Relaxed structures: Fm-3m Pb(100) on R-3m BaTiF6(11-20)

5 cells of Pb(100) on 2 of BaTiF6(11-20), with [001] along [1-10-1]; the film is strained by +1.1% and −2.2% in the plane and +1.1% along its normal. The learned potential PET-MAD placed the film on the substrate, for up to three pairs of terminations. DFT then relaxed up to 6 Å on each side of the interface, with the rest of the substrate held and the rest of the film rigid, and the same atoms of each slab alone.

The interface (Ba10F60Pb25Ti10), relaxed in r2SCAN+rVV10:
105
Lattice="4.8692 0 0 2.1822 12.5015 0 0 0 43.2" pbc="T T F"
F 0.609 2.34 6.567
F 2.914 3.907 6.559
F 4.134 8.591 6.567
F 6.44 10.158 6.559
F 2.629 1.442 7.765
Ti 1.765 3.125 7.754
F 0.899 4.808 7.771
F 6.155 7.693 7.765
Ti 5.291 9.376 7.754
F 4.425 11.058 7.771
Ba 0.002 0.001 7.969
Ba 3.528 6.252 7.969
F 0.617 2.492 9.134
F 2.919 3.761 9.128
F 4.143 8.743 9.134
F 6.445 10.012 9.128
F 3.629 0.617 10.272
F 4.763 5.633 10.274
F 2.286 6.868 10.272
F 3.419 11.883 10.274
Ti 2.435 0 11.562
F 1.689 1.719 11.562
Ba 4.197 3.125 11.562
F 1.836 4.532 11.562
Ti 1.091 6.251 11.562
F 5.215 7.97 11.562
Ba 2.854 9.376 11.562
F 5.362 10.783 11.562
F 3.641 0.618 12.856
F 4.754 5.633 12.856
F 2.297 6.869 12.856
F 3.411 11.883 12.856
F 0.557 2.507 13.941
F 2.969 3.744 13.941
F 4.082 8.758 13.941
F 6.495 9.994 13.941
Ba 0 0 15.235
F 2.508 1.406 15.235
Ti 1.763 3.125 15.235
F 1.017 4.844 15.235
Ba 3.526 6.251 15.235
F 6.034 7.657 15.235
Ti 5.289 9.376 15.235
F 4.543 11.095 15.235
F 0.557 2.507 16.529
F 2.969 3.744 16.529
F 4.082 8.758 16.529
F 6.495 9.994 16.529
F 3.641 0.618 17.614
F 4.754 5.633 17.614
F 2.297 6.869 17.614
F 3.411 11.883 17.614
F 1.674 1.708 18.931
Ba 4.198 3.123 18.941
F 1.852 4.536 18.922
Ti 1.093 6.247 18.888
F 5.202 7.956 18.928
Ba 2.854 9.374 18.927
F 5.376 10.791 18.919
Ti 4.617 12.5 18.887
F 3.629 0.641 20.212
F 4.774 5.601 20.217
F 2.292 6.884 20.207
F 3.425 11.857 20.21
F 6.442 10.014 21.349
F 0.604 2.486 21.403
F 2.913 3.766 21.396
F 4.121 8.739 21.357
Ba 3.525 6.248 22.458
Ba 2.186 12.498 22.456
F 6.133 7.683 22.727
Ti 5.287 9.374 22.695
F 4.442 11.064 22.741
F 2.625 1.438 22.773
Ti 1.766 3.122 22.752
F 0.905 4.806 22.791
F 4.111 8.615 23.926
F 6.475 10.128 23.918
F 0.597 2.346 23.979
F 2.944 3.886 23.974
Pb 4.274 3.104 26.585
Pb 1.97 0.554 26.659
Pb 1.746 5.631 26.67
Pb 4.178 8.091 26.715
Pb 6.586 10.598 26.704
Pb 4.369 0.637 29.047
Pb 1.852 3.104 29.001
Pb 4.227 5.575 29.062
Pb 1.762 8.071 29.102
Pb 4.146 10.644 29.095
Pb 1.903 0.593 31.613
Pb 4.287 3.094 31.613
Pb 1.802 5.594 31.613
Pb 4.186 8.094 31.613
Pb 6.57 10.595 31.613
Pb 4.338 0.594 34.202
Pb 1.853 3.094 34.202
Pb 4.237 5.594 34.202
Pb 1.752 8.095 34.202
Pb 4.136 10.595 34.202
Pb 1.905 0.59 36.599
Pb 4.289 3.09 36.599
Pb 1.804 5.591 36.599
Pb 4.188 8.091 36.599
Pb 6.572 10.591 36.599

The strained slab of Fm-3m Pb(100) alone (Pb25), relaxed in r2SCAN+rVV10:
25
Lattice="4.8692 0 0 2.1822 12.5015 0 0 0 23.04" pbc="T T F"
Pb 1.908 0.592 6.571
Pb 4.293 3.092 6.571
Pb 1.807 5.593 6.572
Pb 4.191 8.093 6.572
Pb 6.576 10.593 6.571
Pb 4.344 0.597 8.922
Pb 1.859 3.097 8.922
Pb 4.243 5.598 8.922
Pb 1.758 8.098 8.922
Pb 4.142 10.598 8.922
Pb 1.907 0.593 11.513
Pb 4.291 3.093 11.513
Pb 1.806 5.593 11.513
Pb 4.19 8.094 11.513
Pb 6.575 10.594 11.513
Pb 4.342 0.593 14.102
Pb 1.857 3.094 14.102
Pb 4.241 5.594 14.102
Pb 1.756 8.094 14.102
Pb 4.14 10.594 14.102
Pb 1.909 0.589 16.499
Pb 4.293 3.09 16.499
Pb 1.808 5.59 16.499
Pb 4.192 8.09 16.499
Pb 6.577 10.591 16.499
